Relaxed structures from a DFT study of a (110) superlattice of rutile TiO2 and HfO2; 2 and 1 cation planes in turn, stress-free

They can include metastable forms, forms that only their symmetry keeps from distorting, and reference structures, such as a clean host or a free molecule. Many lattices were held, and may come from another functional. Learned potentials proposed many of the starting structures, and made any amorphous part.

A crystal, started in the rutile structure (HfTi2O6), loosely relaxed in PBEsol with the lattice free:
{"group": "Cm", "cell": {"a": 6.736, "b": 19.679, "c": 3.058, "beta": 90.67}, "sites": [["Hf", "2a", 0.1685, 0, 0.5058], ["Hf", "2a", 0.1685, 0.5, 0.0021], ["O", "2a", 0.366, 0.5, 0.5061], ["O", "2a", 0.4707, 0, 0.4978], ["O", "4b", 0.1643, 0.3934, 0.001], ["O", "4b", 0.1643, 0.2675, 0.0018], ["O", "4b", 0.168, 0.07, 0.0046], ["O", "4b", 0.3648, 0.1691, 0.4878], ["O", "4b", 0.4785, 0.3312, 0.5112], ["Ti", "4b", 0.1367, 0.3306, 0.5017], ["Ti", "4b", 0.147, 0.169, 0.0516]]}

A crystal, started in the rutile structure (HfTi2O6), loosely relaxed in PBEsol with the lattice free:
{"group": "P2", "cell": {"a": 6.751, "b": 3.052, "c": 10.392, "beta": 108.82}, "sites": [["Hf", "1a", 0, 0.4849, 0], ["Hf", "1c", 0.5, 0.9833, 0], ["O", "2e", 0.0254, 0.4775, 0.6618], ["O", "2e", 0.0678, 0.9845, 0.1401], ["O", "2e", 0.2635, 0.9831, 0.5349], ["O", "2e", 0.3037, 0.4833, 0.0031], ["O", "2e", 0.3567, 0.4884, 0.3377], ["O", "2e", 0.3862, 0.9828, 0.7867], ["Ti", "2e", 0.1927, 0.0024, 0.3386], ["Ti", "2e", 0.2937, 0.4822, 0.6617]]}

A crystal, started in the rutile structure (HfTi2O6), relaxed in PBEsol with the lattice free:
{"group": "P-1", "cell": {"a": 3.055, "b": 6.747, "c": 10.391, "alpha": 71.18, "beta": 89.82, "gamma": 89.49}, "sites": [["Hf", "1c", 0, 0.5, 0], ["Hf", "1d", 0.5, 0, 0], ["O", "2i", 0.0031, 0.8035, 0.9976], ["O", "2i", 0.007, 0.8573, 0.6623], ["O", "2i", 0.0123, 0.5267, 0.3382], ["O", "2i", 0.4975, 0.1126, 0.7867], ["O", "2i", 0.4978, 0.2356, 0.5349], ["O", "2i", 0.4998, 0.4316, 0.1401], ["Ti", "2i", 0.0042, 0.7961, 0.3385], ["Ti", "2i", 0.4635, 0.3082, 0.3384]]}

A crystal, started in the rutile structure (HfTi2O6), relaxed in r2SCAN+rVV10 with the lattice free:
{"group": "P-1", "cell": {"a": 3.062, "b": 6.714, "c": 10.379, "alpha": 71.25, "beta": 89.86, "gamma": 89.62}, "sites": [["Hf", "1c", 0, 0.5, 0], ["Hf", "1d", 0.5, 0, 0], ["O", "2i", 0.0023, 0.8036, 0.9976], ["O", "2i", 0.0051, 0.8591, 0.6626], ["O", "2i", 0.009, 0.5263, 0.338], ["O", "2i", 0.498, 0.1123, 0.7869], ["O", "2i", 0.4982, 0.2354, 0.5346], ["O", "2i", 0.4999, 0.4316, 0.1399], ["Ti", "2i", 0.0034, 0.7981, 0.3385], ["Ti", "2i", 0.469, 0.3085, 0.3381]]}

A crystal, started in the rutile structure (HfTi2O6), relaxed in LDA with the lattice free:
{"group": "P-1", "cell": {"a": 3.033, "b": 6.663, "c": 10.307, "alpha": 71.29, "beta": 89.85, "gamma": 89.58}, "sites": [["Hf", "1c", 0, 0.5, 0], ["Hf", "1d", 0.5, 0, 0], ["O", "2i", 0.0027, 0.8036, 0.997], ["O", "2i", 0.0064, 0.8609, 0.6625], ["O", "2i", 0.0088, 0.5252, 0.3386], ["O", "2i", 0.4987, 0.113, 0.7868], ["O", "2i", 0.4991, 0.235, 0.5348], ["O", "2i", 0.4999, 0.4319, 0.1405], ["Ti", "2i", 0.0017, 0.7993, 0.3387], ["Ti", "2i", 0.4666, 0.3088, 0.3384]]}
